Relaxed structures from a DFT study of Sc in place of Al paired with a vacancy of N at the 180° domain wall on (10-10) in wurtzite AlN

They can include metastable forms and reference structures, such as a clean host or a free molecule. Learned potentials proposed many of the starting structures, and made any amorphous part.

The defect with the wall at one place (Al107N107Sc, charge +1), relaxed in r2SCAN+rVV10:
215
Lattice="9.9454 0 0 0 9.3111 0 -0.0006 1.5534 24.2525" pbc="T T T"
N 2.73 2.242 0.941
Al 4.649 2.242 0.941
N 7.702 2.242 0.941
Al 9.621 2.242 0.939
N 2.73 5.346 0.941
Al 4.649 5.345 0.941
N 7.702 5.345 0.941
Al 9.621 5.345 0.94
N 2.729 8.449 0.942
Al 4.649 8.449 0.942
N 7.702 8.449 0.942
Al 9.621 8.449 0.941
N 0.259 0.69 1.811
Al 2.147 0.69 1.794
N 5.232 0.69 1.814
Al 7.119 0.69 1.796
N 0.259 3.794 1.81
Al 2.147 3.794 1.794
N 5.232 3.793 1.813
Al 7.119 3.793 1.796
N 0.259 6.896 1.811
Al 2.147 6.897 1.794
N 5.232 6.897 1.814
Al 7.119 6.897 1.796
N 2.737 0.691 3.6
Al 4.631 0.691 3.598
N 7.709 0.691 3.602
Al 9.604 0.691 3.593
N 2.738 3.794 3.598
Al 4.632 3.794 3.597
N 7.71 3.794 3.602
Al 9.603 3.794 3.592
N 2.737 6.896 3.6
Al 4.631 6.896 3.598
N 7.709 6.896 3.602
Al 9.604 6.896 3.593
N 0.25 2.244 4.492
Al 2.15 2.244 4.48
N 5.223 2.242 4.497
Al 7.12 2.243 4.484
N 0.25 5.344 4.492
Al 2.15 5.343 4.48
N 5.223 5.345 4.497
Al 7.12 5.345 4.484
N 0.251 8.449 4.487
Al 2.15 8.449 4.477
N 5.222 8.449 4.496
Al 7.119 8.449 4.479
N 2.734 2.246 6.283
Al 4.632 2.246 6.277
N 7.706 2.242 6.291
Al 9.6 2.253 6.266
N 2.734 5.342 6.283
Al 4.632 5.342 6.277
N 7.706 5.345 6.291
Al 9.6 5.335 6.266
N 2.735 8.449 6.283
Al 4.633 8.449 6.277
N 7.706 8.449 6.285
Al 9.598 8.449 6.258
N 0.251 0.688 7.161
Al 2.149 0.695 7.151
N 5.219 0.691 7.183
Al 7.112 0.689 7.164
N 0.245 3.794 7.189
Al 2.146 3.794 7.175
N 5.216 3.794 7.187
Al 7.112 3.794 7.178
N 0.251 6.899 7.161
Al 2.149 6.893 7.151
N 5.219 6.897 7.183
Al 7.113 6.899 7.164
Al 9.597 0.723 8.912
Al 9.597 6.865 8.912
N 2.72 0.704 8.957
Al 4.63 0.705 8.963
N 7.71 0.678 8.978
N 2.722 3.794 8.977
Al 4.627 3.794 8.974
N 7.705 3.794 8.979
Al 9.596 3.794 8.971
N 2.72 6.884 8.957
Al 4.63 6.883 8.963
N 7.71 6.91 8.978
Al 2.235 8.45 9.814
N 0.237 2.222 9.882
Al 2.139 2.248 9.874
N 5.215 2.241 9.872
Al 7.109 2.246 9.873
Al 2.139 5.34 9.874
N 5.215 5.347 9.872
Al 7.109 5.342 9.873
N 0.236 5.366 9.882
N 5.168 8.45 9.866
Al 7.066 8.45 9.859
N 2.648 8.45 11.646
N 7.628 8.45 11.649
Sc 9.686 8.45 11.609
N 7.697 2.24 11.663
N 2.74 2.251 11.656
Al 4.623 2.251 11.678
Al 9.581 2.267 11.696
N 2.74 5.337 11.656
Al 4.623 5.338 11.678
N 7.697 5.348 11.663
Al 9.581 5.322 11.696
Al 4.602 8.45 11.681
N 0.232 3.794 12.543
Al 2.151 3.794 12.543
N 5.206 3.794 12.543
Al 7.119 3.794 12.545
N 5.164 6.899 12.547
Al 7.092 6.893 12.541
N 5.164 10 12.547
Al 7.092 10.006 12.541
N 0.267 6.803 12.602
Al 2.176 6.861 12.571
Al 2.176 10.039 12.571
N 0.266 10.096 12.602
Al 0.333 3.794 14.435
N 2.254 3.794 14.413
Al 5.311 3.794 14.432
N 7.232 3.794 14.412
N 2.278 6.9 14.434
Al 5.296 6.897 14.438
N 7.218 6.897 14.406
N 2.278 10 14.434
Al 5.296 10.003 14.438
N 7.218 10.003 14.406
Al 0.357 6.883 14.469
Al 0.358 10.017 14.469
N 4.727 2.247 15.295
Al 7.808 2.241 15.286
N 9.697 2.249 15.309
Al 2.843 2.25 15.299
Al 2.843 5.338 15.298
N 4.727 5.341 15.295
Al 7.808 5.347 15.286
N 9.697 5.339 15.309
Al 2.849 8.45 15.307
N 4.731 8.45 15.3
Al 7.807 8.45 15.278
N 9.701 8.45 15.291
Al 0.351 2.247 17.105
N 2.246 2.245 17.085
Al 5.326 2.244 17.096
N 7.219 2.242 17.078
Al 0.351 5.342 17.105
N 2.246 5.344 17.085
Al 5.326 5.345 17.096
N 7.219 5.346 17.078
Al 0.349 8.45 17.1
N 2.244 8.45 17.087
Al 5.33 8.45 17.097
N 7.224 8.45 17.074
Al 2.836 3.794 17.985
N 4.733 3.794 17.978
Al 7.806 3.794 17.978
N 9.703 3.794 17.986
Al 2.835 6.897 17.982
N 4.733 6.898 17.976
Al 7.808 6.898 17.976
N 9.705 6.898 17.978
Al 2.835 10.003 17.982
N 4.733 10.002 17.976
Al 7.808 10.002 17.976
N 9.705 10.002 17.978
Al 0.348 3.795 19.779
N 2.246 3.795 19.771
Al 5.321 3.795 19.774
N 7.219 3.795 19.767
Al 0.348 6.898 19.775
N 2.246 6.898 19.769
Al 5.321 6.898 19.773
N 7.219 6.899 19.765
Al 0.348 10.002 19.775
N 2.246 10.002 19.769
Al 5.321 10.002 19.773
N 7.219 10.002 19.765
Al 2.839 2.243 20.659
N 4.734 2.242 20.662
Al 7.811 2.243 20.657
N 9.706 2.242 20.664
Al 2.839 5.347 20.659
N 4.733 5.347 20.662
Al 7.811 5.347 20.657
N 9.706 5.347 20.664
Al 2.839 8.45 20.658
N 4.734 8.45 20.661
Al 7.811 8.45 20.656
N 9.706 8.45 20.662
N 7.213 2.243 22.45
N 7.213 5.347 22.449
N 7.213 8.45 22.449
Al 0.354 2.242 22.46
N 2.241 2.243 22.451
Al 5.327 2.243 22.459
Al 0.354 5.347 22.46
N 2.241 5.347 22.451
Al 5.327 5.347 22.459
Al 0.354 8.45 22.459
N 2.241 8.45 22.45
Al 5.327 8.45 22.458
Al 2.826 3.795 23.313
N 4.745 3.795 23.321
Al 7.797 3.795 23.313
N 9.717 3.795 23.32
Al 2.826 6.899 23.313
N 4.745 6.899 23.321
Al 7.797 6.899 23.313
N 9.717 6.899 23.32
Al 2.826 10.002 23.314
N 4.745 10.002 23.322
Al 7.798 10.002 23.313
N 9.717 10.002 23.321

The defect with the wall at one place (Al107N107Sc, charge +1), relaxed in r2SCAN+rVV10:
215
Lattice="9.9454 0 0 0 9.3111 0 -0.0006 1.5534 24.2525" pbc="T T T"
N 2.73 2.241 0.94
Al 4.649 2.242 0.941
N 7.703 2.242 0.942
Al 9.622 2.242 0.94
N 2.731 5.345 0.94
Al 4.65 5.345 0.941
N 7.703 5.345 0.942
Al 9.621 5.345 0.94
N 2.73 8.449 0.941
Al 4.65 8.449 0.942
N 7.703 8.449 0.942
Al 9.622 8.449 0.941
N 0.26 0.69 1.811
Al 2.148 0.69 1.794
N 5.233 0.69 1.813
Al 7.12 0.69 1.796
N 0.26 3.793 1.81
Al 2.148 3.794 1.793
N 5.233 3.793 1.813
Al 7.12 3.793 1.796
N 0.26 6.896 1.811
Al 2.148 6.897 1.794
N 5.233 6.897 1.813
Al 7.12 6.897 1.796
N 2.738 0.691 3.6
Al 4.632 0.691 3.597
N 7.71 0.691 3.602
Al 9.604 0.691 3.593
N 2.739 3.794 3.598
Al 4.633 3.794 3.597
N 7.71 3.794 3.603
Al 9.604 3.794 3.592
N 2.738 6.896 3.6
Al 4.632 6.896 3.598
N 7.71 6.896 3.602
Al 9.604 6.896 3.593
N 0.251 2.244 4.492
Al 2.151 2.244 4.48
N 5.223 2.242 4.497
Al 7.121 2.242 4.485
N 0.251 5.343 4.493
Al 2.151 5.343 4.48
N 5.223 5.345 4.497
Al 7.121 5.345 4.485
N 0.252 8.449 4.488
Al 2.151 8.449 4.477
N 5.223 8.449 4.496
Al 7.12 8.449 4.48
N 2.735 2.246 6.283
Al 4.633 2.246 6.277
N 7.707 2.242 6.292
Al 9.601 2.253 6.267
N 2.735 5.341 6.283
Al 4.633 5.341 6.277
N 7.707 5.345 6.292
Al 9.601 5.335 6.267
N 2.736 8.449 6.283
Al 4.634 8.449 6.276
N 7.707 8.449 6.285
Al 9.599 8.449 6.258
N 0.251 0.689 7.161
Al 2.15 0.695 7.151
N 5.22 0.691 7.183
Al 7.114 0.689 7.166
N 0.246 3.794 7.19
Al 2.146 3.794 7.175
N 5.217 3.794 7.187
Al 7.114 3.794 7.18
N 0.251 6.899 7.161
Al 2.15 6.893 7.151
N 5.22 6.896 7.183
Al 7.114 6.899 7.166
Al 9.597 0.722 8.911
Al 9.597 6.866 8.911
N 2.722 0.705 8.956
Al 4.631 0.705 8.962
N 7.71 0.678 8.98
N 2.722 3.794 8.977
Al 4.627 3.794 8.973
N 7.706 3.794 8.981
Al 9.596 3.794 8.971
N 2.722 6.883 8.956
Al 4.631 6.883 8.962
N 7.71 6.909 8.98
Al 2.241 8.449 9.816
N 0.237 2.221 9.883
Al 2.143 2.248 9.879
N 5.216 2.241 9.872
Al 7.112 2.246 9.88
Al 2.143 5.34 9.879
N 5.216 5.347 9.872
Al 7.112 5.342 9.88
N 0.237 5.366 9.883
N 5.169 8.449 9.866
Al 7.07 8.45 9.867
N 2.634 8.45 11.649
Sc 9.695 8.45 11.6
Al 4.627 2.249 11.672
N 7.691 2.241 11.67
N 2.733 2.25 11.66
Al 9.585 2.267 11.693
N 2.733 5.338 11.66
Al 4.627 5.339 11.672
N 7.691 5.347 11.67
Al 9.585 5.321 11.693
Al 4.609 8.45 11.675
N 7.628 8.45 11.656
N 0.241 3.794 12.571
Al 2.136 3.794 12.569
N 5.212 3.794 12.566
Al 7.102 3.794 12.573
N 0.273 6.804 12.63
Al 2.153 6.859 12.593
N 5.182 6.899 12.565
Al 7.084 6.894 12.572
Al 2.153 10.041 12.593
N 5.182 10 12.565
Al 7.084 10.006 12.572
N 0.273 10.095 12.63
N 2.732 3.794 14.355
Al 4.622 3.794 14.376
N 7.71 3.794 14.354
Al 9.598 3.794 14.387
N 2.741 6.897 14.368
Al 4.625 6.897 14.386
N 7.703 6.897 14.352
Al 9.59 6.882 14.409
N 2.741 10.002 14.368
Al 4.625 10.003 14.386
N 7.703 10.003 14.352
Al 9.59 10.018 14.409
Al 2.151 2.246 15.243
N 5.208 2.245 15.231
Al 7.126 2.246 15.234
Al 2.151 5.343 15.243
N 5.208 5.343 15.231
Al 7.126 5.343 15.234
N 0.23 8.45 15.235
Al 2.152 8.45 15.238
N 5.21 8.45 15.232
Al 7.127 8.45 15.233
N 0.232 2.252 15.256
N 0.232 5.337 15.256
Al 0.339 2.247 17.134
N 2.259 2.244 17.111
Al 5.309 2.243 17.118
N 7.23 2.243 17.104
Al 0.339 5.342 17.134
N 2.259 5.345 17.111
Al 5.309 5.346 17.118
N 7.23 5.346 17.104
Al 0.336 8.45 17.124
N 2.255 8.45 17.106
Al 5.311 8.45 17.118
N 7.232 8.45 17.102
Al 2.842 3.794 17.977
N 4.728 3.794 17.979
Al 7.811 3.794 17.974
N 9.697 3.794 17.992
Al 2.84 6.899 17.974
N 4.727 6.899 17.977
Al 7.812 6.898 17.972
N 9.699 6.898 17.983
Al 2.84 10.001 17.974
N 4.727 10.001 17.977
Al 7.812 10.002 17.972
N 9.699 10.002 17.983
Al 0.352 3.795 19.785
N 2.248 3.795 19.77
Al 5.325 3.795 19.778
N 7.22 3.795 19.767
Al 0.352 6.899 19.78
N 2.248 6.899 19.767
Al 5.325 6.898 19.776
N 7.22 6.898 19.766
Al 0.352 10.001 19.78
N 2.248 10.002 19.767
Al 5.325 10.002 19.776
N 7.22 10.002 19.766
Al 2.839 2.242 20.657
N 4.734 2.242 20.661
Al 7.811 2.243 20.656
N 9.707 2.241 20.665
Al 2.839 5.347 20.657
N 4.735 5.347 20.661
Al 7.811 5.347 20.656
N 9.707 5.348 20.664
Al 2.839 8.45 20.656
N 4.735 8.45 20.661
Al 7.811 8.45 20.655
N 9.707 8.45 20.663
N 7.215 2.243 22.45
N 7.214 5.347 22.45
N 2.242 8.45 22.45
N 7.215 8.45 22.449
Al 0.355 2.242 22.461
N 2.242 2.243 22.45
Al 5.328 2.243 22.459
Al 0.355 5.347 22.461
N 2.242 5.347 22.45
Al 5.328 5.347 22.459
Al 0.355 8.45 22.46
Al 5.328 8.45 22.459
Al 2.827 3.795 23.312
N 4.746 3.795 23.32
Al 7.798 3.795 23.313
N 9.718 3.795 23.32
Al 2.827 6.899 23.312
N 4.746 6.899 23.32
Al 7.798 6.899 23.313
N 9.718 6.899 23.321
Al 2.827 10.002 23.313
N 4.746 10.002 23.321
Al 7.798 10.002 23.313
N 9.718 10.002 23.322
